Relaxed point defects in Zr2Mo2C3 (C2/m)

Each is one defect in a periodic cell, named by the atoms that it adds and removes. Nearby atoms may have rearranged, and its site needn't be the most stable one. Unless it was free, the lattice is the bulk crystal's, which may come from another functional.

Cu in place of one Zr atom (C27CuMo18Zr17), relaxed in r2SCAN:
63
Lattice="0 -9.611 0 -7.2051 4.8055 5.2328 -9.3202 0 -5.193" pbc="T T T"
C -9.313 0 -5.189
C -6.99 -7.982 -3.861
C -6.99 -1.629 -3.861
Mo -8.275 -6.38 -3.426
Mo -8.275 -3.231 -3.426
Mo -8.176 0 -3.442
Mo -6.567 -7.98 -1.79
Mo -6.538 -4.806 -1.779
Mo -6.567 -1.631 -1.79
Mo -12.113 -6.377 -1.711
Mo -12.113 -3.234 -1.711
Mo -12.117 0 -1.714
C -2.362 -8.015 -1.297
C -7.86 -6.413 -1.302
C -13.396 -4.806 -1.301
C -2.366 -4.806 -1.303
C -7.86 -3.198 -1.302
C -13.394 -1.609 -1.264
C -2.362 -1.596 -1.297
C -7.856 0 -1.314
C -13.394 1.609 -1.264
Zr -3.98 -6.418 -0.803
Zr -9.464 -4.806 -0.812
Zr -14.988 -3.207 -0.757
Zr -3.98 -3.193 -0.803
Zr -9.469 -1.588 -0.808
Zr -15.013 0 -0.772
Zr -3.964 0 -0.753
Zr -9.469 1.588 -0.808
Zr -14.988 3.207 -0.757
C -11.013 -6.394 0.036
C -0.013 -6.407 0
C -5.514 -4.806 0.004
C -11.013 -3.217 0.036
C -0.013 -3.204 0
C -5.506 -1.603 0.018
C -11.035 0 0.036
C -5.506 1.603 0.018
Cu -12.289 -4.806 0.644
Zr -1.534 -8.01 0.832
Zr -7.05 -6.406 0.823
Zr -1.553 -4.806 0.82
Zr -7.05 -3.205 0.823
Zr -1.534 -1.601 0.832
Zr -7.033 0 0.816
Zr -12.539 -1.655 0.854
Zr -12.539 1.655 0.854
C -3.153 -6.407 1.346
C -8.662 -4.806 1.332
C -3.153 -3.204 1.346
C -8.664 -1.606 1.326
C -14.18 0 1.345
C -3.151 0 1.347
C -8.664 1.606 1.326
Mo -4.469 -4.806 1.761
Mo -9.967 -3.194 1.79
Mo -4.456 -1.609 1.812
Mo -9.972 0 1.821
Mo -4.456 1.609 1.812
Mo -9.967 3.194 1.79
Mo -8.277 -1.6 3.447
Mo -8.277 1.6 3.447
Mo -8.269 -4.806 3.459

Cu in place of one Mo atom (C27CuMo17Zr18), relaxed in r2SCAN:
63
Lattice="0 -9.611 0 -7.2051 4.8055 5.2328 -9.3202 0 -5.193" pbc="T T T"
C -9.306 -6.409 -5.176
C -9.306 -3.197 -5.176
C -6.932 -7.92 -3.863
C -6.932 -1.686 -3.863
Mo -8.197 -6.393 -3.435
Mo -8.196 -3.213 -3.435
Cu -8.295 0.002 -3.42
Mo -6.589 -8.058 -1.776
Mo -6.559 -4.803 -1.757
Mo -6.589 -1.549 -1.776
Mo -12.084 0.002 -1.75
Mo -12.082 -6.405 -1.745
Mo -12.082 -3.202 -1.745
C -2.353 -8.005 -1.301
C -7.871 -6.414 -1.315
C -13.389 -4.803 -1.257
C -2.354 -4.803 -1.3
C -7.871 -3.193 -1.315
C -13.375 -1.607 -1.28
C -2.353 -1.602 -1.301
C -7.891 0.002 -1.316
C -13.375 1.611 -1.281
Zr -3.98 -6.413 -0.805
Zr -9.481 -4.803 -0.777
Zr -3.98 -3.193 -0.805
Zr -9.472 -1.6 -0.785
Zr -14.999 0.002 -0.808
Zr -3.974 0.002 -0.793
Zr -9.472 1.605 -0.785
Zr -15.001 -3.217 -0.731
Zr -15.001 3.222 -0.731
C -11.017 -6.397 0.032
C -5.504 -4.803 0.015
C -11.017 -3.209 0.032
C -5.517 -1.586 -0.002
C -11.006 0.002 0.013
C -0.022 0.002 -0.008
C -5.517 1.591 -0.002
Zr -1.512 -8.019 0.81
Zr -7.041 -6.404 0.814
Zr -1.548 -4.803 0.818
Zr -7.041 -3.203 0.814
Zr -12.5 -1.586 0.827
Zr -1.512 -1.587 0.81
Zr -12.501 1.59 0.826
Zr -12.573 -4.803 0.873
Zr -7.024 0.002 0.877
C -3.146 -6.401 1.324
C -8.654 -4.803 1.325
C -3.146 -3.205 1.324
C -8.656 -1.595 1.332
C -14.139 0.002 1.344
C -3.143 0.002 1.323
C -8.656 1.599 1.332
Mo -4.453 -4.803 1.797
Mo -9.947 -3.19 1.813
Mo -4.444 -1.602 1.801
Mo -9.961 0.002 1.821
Mo -4.444 1.606 1.802
Mo -9.947 3.194 1.813
Mo -8.297 -4.803 3.426
Mo -8.257 -1.59 3.454
Mo -8.257 1.594 3.454

Cu in place of one C atom (C26CuMo18Zr18), relaxed in r2SCAN:
63
Lattice="0 -9.611 0 -7.2051 4.8055 5.2328 -9.3202 0 -5.193" pbc="T T T"
Mo -8.267 0.002 -3.561
Mo -8.262 -6.405 -3.426
Mo -8.261 -3.202 -3.426
Mo -6.427 -7.803 -1.789
Mo -12.091 -6.397 -1.754
Mo -6.52 -4.804 -1.772
Mo -12.091 -3.21 -1.754
Mo -6.428 -1.803 -1.788
Mo -12.064 0.002 -1.759
C -2.36 -8.007 -1.294
C -7.856 -6.385 -1.3
C -13.381 -4.803 -1.289
C -2.347 -4.803 -1.308
C -7.856 -3.222 -1.3
C -13.371 -1.594 -1.287
C -2.36 -1.6 -1.294
C -13.371 1.598 -1.287
Cu -7.84 0.003 -1.248
Zr -3.956 -6.393 -0.787
Zr -9.471 -4.803 -0.787
Zr -14.987 -3.188 -0.824
Zr -3.956 -3.214 -0.787
Zr -9.588 -1.692 -0.756
Zr -14.994 0.002 -0.809
Zr -3.982 0.002 -0.777
Zr -9.589 1.697 -0.755
Zr -14.987 3.192 -0.824
C -5.497 -7.985 0.018
C -11.032 -6.388 0.042
C -5.501 -4.803 0.022
C -11.032 -3.219 0.042
C -5.497 -1.621 0.018
C -11.009 0.002 0.029
Zr -1.527 -8.005 0.811
Zr -7.055 -6.405 0.838
Zr -12.562 -4.803 0.846
Zr -1.521 -4.803 0.822
Zr -7.055 -3.202 0.838
Zr -12.558 -1.589 0.834
Zr -1.527 -1.601 0.811
Zr -12.558 1.593 0.835
Zr -6.965 0.002 1.065
C -3.133 -6.39 1.329
C -8.684 -4.803 1.335
C -14.17 -3.196 1.333
C -3.133 -3.216 1.329
C -8.663 -1.615 1.343
C -14.172 0.002 1.335
C -3.132 0.002 1.328
C -8.663 1.62 1.343
C -14.17 3.2 1.333
Mo -4.449 -4.803 1.782
Mo -9.982 -3.209 1.834
Mo -4.431 -1.602 1.802
Mo -9.933 0.002 1.784
Mo -4.431 1.606 1.803
Mo -9.982 3.213 1.834
Mo -8.286 -4.803 3.442
Mo -8.267 -1.601 3.464
Mo -8.267 1.605 3.464
C -7.211 -4.803 5.187
C -7.202 -1.601 5.225
C -7.202 1.605 5.226

Au in place of one Zr atom (AuC27Mo18Zr17), relaxed in r2SCAN:
63
Lattice="0 -9.611 0 -7.2051 4.8055 5.2328 -9.3202 0 -5.193" pbc="T T T"
C -7.033 -7.953 -3.88
C -7.033 -1.654 -3.88
Mo -8.176 0.002 -3.462
Mo -8.288 -6.371 -3.441
Mo -8.288 -3.236 -3.441
Mo -6.59 -7.969 -1.771
Mo -6.547 -4.803 -1.797
Mo -6.589 -1.638 -1.771
Mo -12.102 -6.356 -1.717
Mo -12.102 -3.251 -1.717
Mo -12.122 0.002 -1.721
C -7.877 -6.395 -1.317
C -13.391 -4.803 -1.336
C -7.877 -3.212 -1.317
C -13.386 -1.615 -1.28
C -7.868 0.002 -1.325
C -13.386 1.62 -1.28
Zr -3.976 -6.412 -0.823
Zr -9.48 -4.803 -0.823
Zr -14.984 -3.207 -0.787
Zr -3.976 -3.195 -0.824
Zr -9.464 -1.582 -0.822
Zr -15.006 0.002 -0.782
Zr -3.96 0.002 -0.761
Zr -9.465 1.586 -0.822
Zr -14.984 3.212 -0.786
C -5.501 -8.002 0.003
C -10.987 -6.416 -0.012
C -5.51 -4.803 -0.022
C -10.986 -3.19 -0.012
C -5.501 -1.604 0.003
C -11.041 0.002 0.028
Zr -1.531 -8.009 0.809
Zr -7.04 -6.403 0.81
Zr -1.552 -4.803 0.8
Zr -7.04 -3.204 0.81
Zr -12.532 -1.67 0.84
Zr -1.531 -1.597 0.809
Zr -7.027 0.002 0.81
Zr -12.533 1.674 0.84
C -3.15 -6.403 1.327
C -8.644 -4.803 1.314
C -3.15 -3.203 1.327
C -8.647 -1.585 1.305
C -14.176 0.002 1.332
C -8.647 1.589 1.305
C -3.133 0.002 1.353
Mo -4.463 -4.803 1.734
Au -12.22 -4.804 1.794
Mo -9.93 -3.185 1.761
Mo -4.445 -1.61 1.794
Mo -9.97 0.002 1.803
Mo -4.445 1.615 1.794
Mo -9.93 3.189 1.761
Mo -8.261 -4.803 3.438
Mo -8.269 -1.594 3.429
Mo -8.269 1.598 3.429
C -9.564 -3.209 3.911
C -9.563 0.002 3.91
C -9.563 3.213 3.91
C -7.193 -4.803 5.22
C -7.217 -1.597 5.215
C -7.217 1.601 5.215

Au in place of one Mo atom (AuC27Mo17Zr18), relaxed in r2SCAN:
63
Lattice="0 -9.611 0 -7.2051 4.8055 5.2328 -9.3202 0 -5.193" pbc="T T T"
C -9.297 -6.412 -5.176
C -9.297 -3.195 -5.176
Mo -8.172 -6.395 -3.443
Mo -8.173 -3.213 -3.443
Au -8.652 0.004 -3.265
Mo -6.571 -8.052 -1.772
Mo -6.556 -4.804 -1.751
Mo -6.572 -1.554 -1.772
Mo -12.066 0.002 -1.767
Mo -12.087 -6.407 -1.747
Mo -12.087 -3.2 -1.747
C -2.363 -8.003 -1.309
C -7.866 -6.411 -1.317
C -13.388 -4.804 -1.25
C -2.352 -4.804 -1.297
C -7.866 -3.195 -1.317
C -13.364 -1.597 -1.286
C -2.362 -1.604 -1.31
C -13.364 1.601 -1.286
C -7.855 0.002 -1.239
Zr -3.983 -6.408 -0.808
Zr -9.48 -4.803 -0.784
Zr -3.982 -3.198 -0.808
Zr -9.465 -1.612 -0.763
Zr -14.988 0.002 -0.817
Zr -3.979 0.002 -0.802
Zr -9.465 1.617 -0.763
Zr -14.982 -3.207 -0.739
Zr -14.982 3.212 -0.738
C -11.013 -6.396 0.025
C -5.505 -4.803 0.017
C -11.013 -3.21 0.025
C -5.515 -1.591 0.001
C -10.989 0.002 0.003
C -5.515 1.596 0.001
Zr -1.546 -7.998 0.792
Zr -7.041 -6.398 0.819
Zr -1.541 -4.803 0.815
Zr -7.041 -3.208 0.819
Zr -12.477 -1.572 0.818
Zr -1.545 -1.608 0.792
Zr -12.477 1.576 0.818
Zr -12.567 -4.803 0.877
Zr -7.021 0.002 0.893
C -3.142 -6.399 1.319
C -8.658 -4.803 1.311
C -3.142 -3.207 1.319
C -8.652 -1.599 1.337
C -14.12 0.002 1.339
C -3.15 0.002 1.314
C -8.652 1.603 1.337
C -14.084 -3.066 1.36
C -14.085 3.07 1.36
Mo -4.443 -4.804 1.801
Mo -9.95 -3.191 1.814
Mo -4.448 -1.602 1.795
Mo -9.955 0.002 1.831
Mo -4.448 1.607 1.796
Mo -9.95 3.196 1.813
Mo -8.311 -4.803 3.418
Mo -8.255 -1.589 3.452
Mo -8.255 1.593 3.452
C -7.232 -4.804 5.139

Au in place of one C atom (AuC26Mo18Zr18), relaxed in r2SCAN:
63
Lattice="0 -9.611 0 -7.2051 4.8055 5.2328 -9.3202 0 -5.193" pbc="T T T"
Mo -8.325 0 -3.583
Mo -8.281 -6.402 -3.437
Mo -8.281 -3.209 -3.437
Mo -6.282 -7.583 -1.878
Mo -6.282 -2.028 -1.878
Mo -12.109 -6.4 -1.754
Mo -6.474 -4.806 -1.783
Mo -12.109 -3.211 -1.754
Mo -12.045 0 -1.77
C -2.379 -8.02 -1.285
C -7.879 -6.369 -1.32
C -13.399 -4.806 -1.289
C -2.347 -4.806 -1.29
C -7.879 -3.242 -1.32
C -13.375 -1.597 -1.314
C -2.379 -1.591 -1.285
C -13.375 1.597 -1.314
Au -7.55 0 -1.148
Zr -3.936 -6.382 -0.758
Zr -9.469 -4.806 -0.795
Zr -14.998 -3.19 -0.829
Zr -3.936 -3.229 -0.758
Zr -9.61 -1.706 -0.776
Zr -15.001 0 -0.821
Zr -4.01 0 -0.789
Zr -9.61 1.706 -0.776
Zr -14.998 3.19 -0.829
C -5.507 -7.968 -0.01
C -5.51 -4.806 0.035
C -11.045 -3.218 0.038
C -5.507 -1.643 -0.01
C -10.991 0 0.016
C -11.045 3.218 0.038
Zr -1.549 -8.007 0.826
Zr -7.081 -6.409 0.828
Zr -12.579 -4.806 0.838
Zr -1.525 -4.806 0.831
Zr -7.081 -3.202 0.828
Zr -12.564 -1.579 0.801
Zr -1.549 -1.604 0.826
Zr -12.564 1.579 0.801
C -8.705 -4.806 1.333
C -14.193 -3.196 1.319
C -8.68 -1.613 1.338
C -14.187 0 1.31
Zr -6.977 0 1.338
C -3.164 0 1.313
C -8.68 1.613 1.338
C -14.193 3.196 1.319
C -3.141 -6.389 1.351
C -3.141 -3.222 1.351
Mo -4.472 -4.806 1.788
Mo -10.007 -3.204 1.847
Mo -4.46 -1.589 1.787
Mo -9.958 0 1.793
Mo -4.46 1.589 1.787
Mo -10.007 3.204 1.847
Mo -8.307 -4.806 3.439
Mo -8.283 -1.608 3.474
Mo -8.283 1.608 3.474
C -7.224 -4.806 5.181
C -7.218 -1.605 5.224
C -7.218 1.605 5.224

Ga in place of one Zr atom (C27GaMo18Zr17), relaxed in r2SCAN:
63
Lattice="0 -9.611 0 -7.2051 4.8055 5.2328 -9.3202 0 -5.193" pbc="T T T"
Mo -8.226 0.002 -3.459
Mo -8.252 -6.403 -3.436
Mo -8.253 -3.205 -3.436
Mo -6.562 -8.016 -1.788
Mo -6.567 -4.803 -1.794
Mo -6.56 -1.591 -1.789
Mo -12.103 -6.355 -1.719
Mo -12.102 -3.252 -1.719
Mo -12.103 0.002 -1.73
C -7.872 -6.4 -1.32
C -13.396 -4.803 -1.341
C -7.871 -3.207 -1.32
C -13.38 -1.612 -1.287
C -7.873 0.002 -1.318
C -13.381 1.616 -1.287
Zr -3.974 -6.408 -0.813
Zr -9.488 -4.803 -0.832
Zr -14.984 -3.211 -0.787
Zr -3.974 -3.199 -0.813
Zr -9.469 -1.594 -0.807
Zr -15.005 0.002 -0.779
Zr -3.963 0.002 -0.787
Zr -9.469 1.599 -0.807
Zr -14.984 3.215 -0.787
C -5.505 -8.007 0.01
C -11.021 -6.387 0.003
C -5.519 -4.803 -0.026
C -11.021 -3.219 0.003
C -5.505 -1.6 0.01
C -11.028 0.002 0.027
Zr -1.53 -8.008 0.814
Zr -7.053 -6.404 0.805
Zr -1.54 -4.804 0.813
Zr -7.053 -3.203 0.804
Zr -12.539 -1.652 0.826
Zr -1.53 -1.599 0.815
Zr -7.033 0.002 0.818
Zr -12.54 1.657 0.826
C -3.152 -6.4 1.326
C -8.656 -4.804 1.312
C -14.189 -3.206 1.331
C -3.152 -3.206 1.326
C -8.649 -1.594 1.317
C -14.163 0.002 1.331
C -3.14 0.002 1.344
C -8.65 1.599 1.317
C -14.191 3.209 1.331
Mo -4.468 -4.803 1.736
Ga -12.224 -4.798 1.761
Mo -9.963 -3.219 1.776
Mo -4.446 -1.607 1.789
Mo -9.948 0.003 1.796
Mo -4.447 1.611 1.79
Mo -9.965 3.224 1.775
Mo -8.248 -4.804 3.445
Mo -8.277 -1.6 3.441
Mo -8.277 1.605 3.441
C -9.558 -3.209 3.915
C -9.568 0.002 3.913
C -9.558 3.214 3.915
C -7.202 -4.803 5.22
C -7.209 -1.603 5.219
C -7.209 1.607 5.219

Ga in place of one Mo atom (C27GaMo17Zr18), relaxed in r2SCAN:
63
Lattice="0 -9.611 0 -7.2051 4.8055 5.2328 -9.3202 0 -5.193" pbc="T T T"
C -9.311 -6.41 -5.182
C -9.311 -3.197 -5.182
C -6.944 -7.939 -3.867
C -6.944 -1.667 -3.867
Mo -8.215 -6.407 -3.428
Mo -8.215 -3.2 -3.429
Ga -8.416 0.004 -3.39
Mo -6.55 -8.034 -1.758
Mo -6.549 -4.803 -1.763
Mo -6.552 -1.572 -1.758
Mo -12.091 -6.403 -1.739
Mo -12.091 -3.204 -1.739
Mo -12.085 0.002 -1.741
C -2.359 -7.999 -1.306
C -7.861 -6.41 -1.31
C -13.389 -4.803 -1.26
C -2.357 -4.803 -1.302
C -7.861 -3.197 -1.31
C -13.374 -1.6 -1.272
C -2.358 -1.608 -1.306
C -7.849 0.002 -1.29
C -13.374 1.604 -1.272
Zr -3.973 -6.409 -0.804
Zr -9.478 -4.803 -0.78
Zr -15.005 -3.212 -0.764
Zr -3.974 -3.197 -0.804
Zr -9.471 -1.606 -0.789
Zr -14.993 0.002 -0.788
Zr -3.963 0.002 -0.784
Zr -9.471 1.61 -0.79
Zr -15.005 3.216 -0.765
C -11.018 -6.398 0.028
C -5.501 -4.803 0.016
C -11.018 -3.208 0.028
C -5.507 -1.586 0.013
C -11.002 0.002 0.013
C -5.507 1.591 0.012
Zr -1.52 -8.009 0.803
Zr -7.039 -6.406 0.818
Zr -1.55 -4.803 0.814
Zr -7.039 -3.201 0.818
Zr -12.51 -1.59 0.839
Zr -1.52 -1.598 0.802
Zr -12.51 1.594 0.839
Zr -12.577 -4.803 0.872
Zr -7.025 0.002 0.861
C -3.141 -6.396 1.324
C -8.655 -4.803 1.315
C -3.141 -3.211 1.323
C -8.65 -1.596 1.33
C -14.148 0.002 1.349
C -3.134 0.002 1.326
C -8.65 1.6 1.33
Mo -4.457 -4.803 1.796
Mo -9.946 -3.191 1.808
Mo -4.436 -1.605 1.807
Mo -9.954 0.002 1.811
Mo -4.436 1.609 1.807
Mo -9.946 3.196 1.807
Mo -8.305 -4.803 3.404
Mo -8.259 -1.592 3.449
Mo -8.259 1.596 3.448
C -7.198 -4.803 5.195

Ga in place of one C atom (C26GaMo18Zr18), relaxed in r2SCAN:
63
Lattice="0 -9.611 0 -7.2051 4.8055 5.2328 -9.3202 0 -5.193" pbc="T T T"
Mo -8.237 0.002 -3.588
Mo -8.26 -6.398 -3.433
Mo -8.26 -3.209 -3.433
Mo -6.404 -7.797 -1.81
Mo -12.097 -6.398 -1.753
Mo -6.522 -4.803 -1.769
Mo -12.097 -3.209 -1.753
Mo -6.404 -1.81 -1.81
Mo -12.079 0.002 -1.75
C -2.362 -8.009 -1.289
C -7.857 -6.38 -1.303
C -13.383 -4.803 -1.291
C -2.35 -4.803 -1.301
C -7.857 -3.227 -1.303
C -13.376 -1.593 -1.286
C -2.362 -1.597 -1.289
C -13.376 1.598 -1.286
Ga -7.829 0.002 -1.248
Zr -3.952 -6.392 -0.781
Zr -9.47 -4.803 -0.791
Zr -14.993 -3.184 -0.827
Zr -3.952 -3.214 -0.781
Zr -15.001 0.002 -0.812
Zr -3.985 0.002 -0.775
Zr -14.993 3.188 -0.827
Zr -9.596 -1.711 -0.745
Zr -9.596 1.715 -0.745
C -5.489 -7.979 0.025
C -11.04 -6.382 0.046
C -5.504 -4.803 0.024
C -11.04 -3.224 0.046
C -5.489 -1.627 0.025
C -11.014 0.002 0.027
Zr -1.526 -8.005 0.814
Zr -7.054 -6.404 0.836
Zr -12.551 -4.803 0.836
Zr -1.521 -4.803 0.83
Zr -7.054 -3.202 0.836
Zr -12.556 -1.587 0.83
Zr -1.526 -1.602 0.814
Zr -12.556 1.591 0.83
Zr -6.951 0.002 1.084
C -3.13 -6.392 1.33
C -8.685 -4.803 1.334
C -14.161 -3.185 1.315
C -3.13 -3.215 1.33
C -14.176 0.002 1.333
C -3.129 0.002 1.333
C -14.161 3.189 1.315
C -8.67 -1.616 1.351
C -8.67 1.62 1.351
Mo -4.448 -4.803 1.786
Mo -9.989 -3.211 1.841
Mo -4.426 -1.605 1.803
Mo -9.947 0.002 1.798
Mo -4.426 1.61 1.803
Mo -9.989 3.216 1.841
Mo -8.293 -4.803 3.441
Mo -8.275 -1.6 3.467
Mo -8.275 1.605 3.467
C -7.214 -4.803 5.172
C -7.204 -1.6 5.224
C -7.204 1.605 5.224

Sb in place of one Zr atom (C27Mo18SbZr17), relaxed in r2SCAN:
63
Lattice="0 -9.611 0 -7.2051 4.8055 5.2328 -9.3202 0 -5.193" pbc="T T T"
C -7.073 -8.027 -3.881
C -7.073 -1.58 -3.881
Mo -8.272 -6.403 -3.433
Mo -8.272 -3.203 -3.433
Mo -8.354 0.002 -3.42
Mo -6.583 -8.026 -1.771
Mo -6.56 -4.803 -1.799
Mo -6.583 -1.581 -1.771
Mo -12.1 -6.364 -1.737
Mo -12.1 -3.243 -1.736
Mo -12.097 0.002 -1.724
C -7.867 -6.397 -1.321
C -13.396 -4.803 -1.334
C -7.867 -3.209 -1.322
C -13.378 -1.62 -1.277
C -7.886 0.002 -1.294
C -13.378 1.624 -1.277
Zr -3.974 -6.41 -0.818
Zr -9.472 -4.803 -0.84
Zr -14.989 -3.22 -0.774
Zr -3.974 -3.197 -0.818
Zr -9.469 -1.59 -0.8
Zr -14.993 0.002 -0.768
Zr -3.958 0.002 -0.77
Zr -9.469 1.594 -0.8
Zr -14.99 3.224 -0.774
C -10.975 -6.41 -0.052
C -10.975 -3.197 -0.051
C -0.025 -9.609 -0.014
C -5.502 -8.01 0.011
C -5.506 -4.803 -0.029
C -5.502 -1.597 0.011
C -11.039 0.002 0.044
Zr -1.546 -8.002 0.806
Zr -7.031 -6.405 0.797
Zr -1.546 -4.803 0.802
Zr -7.031 -3.201 0.797
Zr -12.544 -1.667 0.834
Zr -1.546 -1.605 0.806
Zr -7.026 0.002 0.835
Zr -12.544 1.672 0.834
C -3.158 -6.399 1.316
C -8.618 -4.803 1.301
C -3.157 -3.207 1.316
C -8.633 -1.573 1.314
C -14.158 0.002 1.338
C -3.147 0.002 1.349
C -8.633 1.578 1.314
Sb -12.196 -4.804 1.689
Mo -4.461 -4.803 1.74
Mo -9.895 -3.207 1.776
Mo -4.449 -1.606 1.8
Mo -9.949 0.002 1.797
Mo -4.449 1.61 1.8
Mo -9.895 3.212 1.777
Mo -8.242 -4.803 3.44
Mo -8.266 -1.597 3.439
Mo -8.267 1.601 3.439
C -9.552 -3.208 3.911
C -9.562 0.002 3.912
C -9.552 3.212 3.911
C -7.212 -1.598 5.222
C -7.212 1.602 5.222

Sb in place of one Mo atom (C27Mo17SbZr18), relaxed in r2SCAN:
63
Lattice="0 -9.611 0 -7.2051 4.8055 5.2328 -9.3202 0 -5.193" pbc="T T T"
Mo -8.203 -6.427 -3.426
Mo -8.203 -3.179 -3.426
Sb -8.698 0.001 -3.276
Mo -6.543 -4.803 -1.764
Mo -6.499 -8.008 -1.735
Mo -12.09 -6.407 -1.739
Mo -12.09 -3.199 -1.739
Mo -6.499 -1.599 -1.734
Mo -12.082 0.002 -1.744
C -2.377 -7.994 -1.321
C -7.85 -6.406 -1.309
C -13.384 -4.803 -1.264
C -2.352 -4.803 -1.301
C -7.85 -3.2 -1.309
C -13.366 -1.596 -1.265
C -2.377 -1.613 -1.321
C -13.366 1.6 -1.265
C -7.773 0.002 -1.223
Zr -3.969 -6.402 -0.801
Zr -9.478 -4.803 -0.792
Zr -14.992 -3.198 -0.797
Zr -3.969 -3.205 -0.802
Zr -9.468 -1.62 -0.769
Zr -14.99 0.002 -0.782
Zr -3.959 0.002 -0.784
Zr -9.468 1.625 -0.769
Zr -14.992 3.203 -0.797
C -11.022 -6.398 0.023
C -5.5 -4.803 0.02
C -11.022 -3.208 0.023
C -16.511 -1.606 0.045
C -5.497 -1.595 0.034
C -10.995 0.002 0.017
C -16.511 1.611 0.045
C -5.497 1.599 0.034
Zr -1.548 -7.984 0.781
Zr -7.039 -6.398 0.826
Zr -1.534 -4.803 0.807
Zr -7.039 -3.208 0.826
Zr -12.507 -1.582 0.844
Zr -1.548 -1.623 0.781
Zr -12.507 1.587 0.844
Zr -12.589 -4.803 0.872
Zr -7.016 0.002 0.88
C -3.135 -6.39 1.322
C -8.666 -4.803 1.296
C -3.135 -3.217 1.322
C -8.643 -1.6 1.335
C -14.147 0.002 1.349
C -3.136 0.002 1.321
C -8.643 1.604 1.335
C -14.13 -3.133 1.359
C -14.13 3.138 1.359
Mo -4.444 -4.803 1.795
Mo -9.954 -3.188 1.795
Mo -4.433 -1.605 1.811
Mo -9.941 0.002 1.808
Mo -4.433 1.61 1.811
Mo -9.954 3.192 1.795
Mo -8.333 -4.803 3.387
Mo -8.266 -1.595 3.437
Mo -8.266 1.599 3.436
C -7.207 -4.803 5.071

Sb in place of one C atom (C26Mo18SbZr18), relaxed in r2SCAN:
63
Lattice="0 -9.611 0 -7.2051 4.8055 5.2328 -9.3202 0 -5.193" pbc="T T T"
Mo -8.233 0 -3.626
Mo -8.27 -6.391 -3.446
Mo -8.27 -3.22 -3.446
Mo -6.285 -7.658 -1.896
Mo -6.285 -1.953 -1.896
Mo -12.103 -6.4 -1.757
Mo -6.493 -4.806 -1.779
Mo -12.103 -3.211 -1.757
Mo -12.08 0 -1.759
C -2.38 -8.023 -1.275
C -7.865 -6.367 -1.32
C -13.392 -4.806 -1.3
C -2.358 -4.806 -1.276
C -7.865 -3.244 -1.32
C -13.382 -1.597 -1.309
C -2.38 -1.588 -1.275
C -13.382 1.597 -1.309
Sb -7.641 0 -1.171
Zr -9.463 -4.806 -0.803
Zr -15.003 -3.18 -0.845
Zr -9.62 -1.73 -0.755
Zr -15.007 0 -0.823
Zr -4.003 0 -0.779
Zr -9.62 1.73 -0.755
Zr -15.003 3.18 -0.845
Zr -3.943 -6.389 -0.748
Zr -3.943 -3.222 -0.748
C -5.492 -7.963 0.016
C -11.053 -6.383 0.042
C -5.516 -4.806 0.032
C -11.053 -3.228 0.042
C -5.492 -1.648 0.016
C -11.009 0 0.013
Zr -1.534 -8.011 0.828
Zr -7.075 -6.408 0.828
Zr -12.554 -4.806 0.814
Zr -1.523 -4.806 0.848
Zr -7.075 -3.203 0.828
Zr -12.564 -1.581 0.796
Zr -1.534 -1.6 0.828
Zr -12.564 1.581 0.796
C -3.138 -6.395 1.348
C -8.701 -4.806 1.33
C -14.168 -3.168 1.275
C -3.138 -3.216 1.348
C -14.187 0 1.309
Zr -6.985 0 1.349
C -3.144 0 1.323
C -14.168 3.168 1.275
C -8.691 -1.606 1.357
C -8.691 1.606 1.357
Mo -4.466 -4.806 1.789
Mo -4.445 -1.597 1.786
Mo -9.996 0 1.824
Mo -4.445 1.597 1.786
Mo -10.013 -3.206 1.856
Mo -10.013 3.206 1.856
Mo -8.321 -4.806 3.436
Mo -8.3 -1.605 3.487
Mo -8.3 1.605 3.487
C -7.217 -4.806 5.158
C -7.218 -1.603 5.223
C -7.218 1.603 5.223

Rh in place of one Zr atom (C27Mo18RhZr17), relaxed in r2SCAN:
63
Lattice="0 -9.611 0 -7.2051 4.8055 5.2328 -9.3202 0 -5.193" pbc="T T T"
Mo -8.229 -6.381 -3.437
Mo -8.229 -3.23 -3.437
Mo -8.164 0 -3.447
Mo -6.564 -7.984 -1.783
Mo -6.529 -4.806 -1.779
Mo -6.564 -1.627 -1.783
Mo -12.115 -6.379 -1.71
Mo -12.115 -3.232 -1.71
Mo -12.099 0 -1.72
C -2.365 -8.016 -1.282
C -7.86 -6.41 -1.303
C -13.423 -4.806 -1.334
C -2.358 -4.806 -1.299
C -7.86 -3.201 -1.303
C -13.385 -1.607 -1.265
C -2.365 -1.595 -1.282
C -7.862 0 -1.314
C -13.385 1.607 -1.265
Zr -3.973 -6.418 -0.799
Zr -9.453 -4.806 -0.804
Zr -15.004 -3.2 -0.777
Zr -3.973 -3.193 -0.799
Zr -9.461 -1.594 -0.813
Zr -15.007 0 -0.793
Zr -9.461 1.594 -0.813
Zr -15.004 3.2 -0.777
Zr -3.97 0 -0.746
C 0 -6.407 0.001
C -16.512 -4.806 0.044
C -5.509 -4.806 0.006
C 0 -3.204 0.001
C -5.506 -1.601 0.021
C -11.028 0 0.033
C -5.506 1.601 0.021
C -11.037 -6.352 0.061
C -11.037 -3.259 0.061
Rh -12.572 -4.806 0.645
Zr -1.524 -8.006 0.838
Zr -7.046 -6.405 0.825
Zr -1.532 -4.806 0.825
Zr -7.046 -3.206 0.825
Zr -12.519 -1.65 0.848
Zr -1.524 -1.605 0.838
Zr -7.039 0 0.827
Zr -12.519 1.65 0.848
C -3.147 -6.405 1.349
C -8.665 -4.806 1.34
C -3.147 -3.206 1.349
C -8.668 -1.602 1.321
C -14.158 0 1.334
C -3.152 0 1.347
C -8.668 1.602 1.321
C -14.15 -3.214 1.361
C -14.15 3.214 1.361
Mo -4.477 -4.806 1.751
Mo -9.96 -3.183 1.812
Mo -4.457 -1.612 1.811
Mo -9.979 0 1.817
Mo -4.457 1.612 1.811
Mo -9.96 3.183 1.812
Mo -8.286 -1.605 3.439
Mo -8.286 1.605 3.439
Mo -8.288 -4.806 3.467
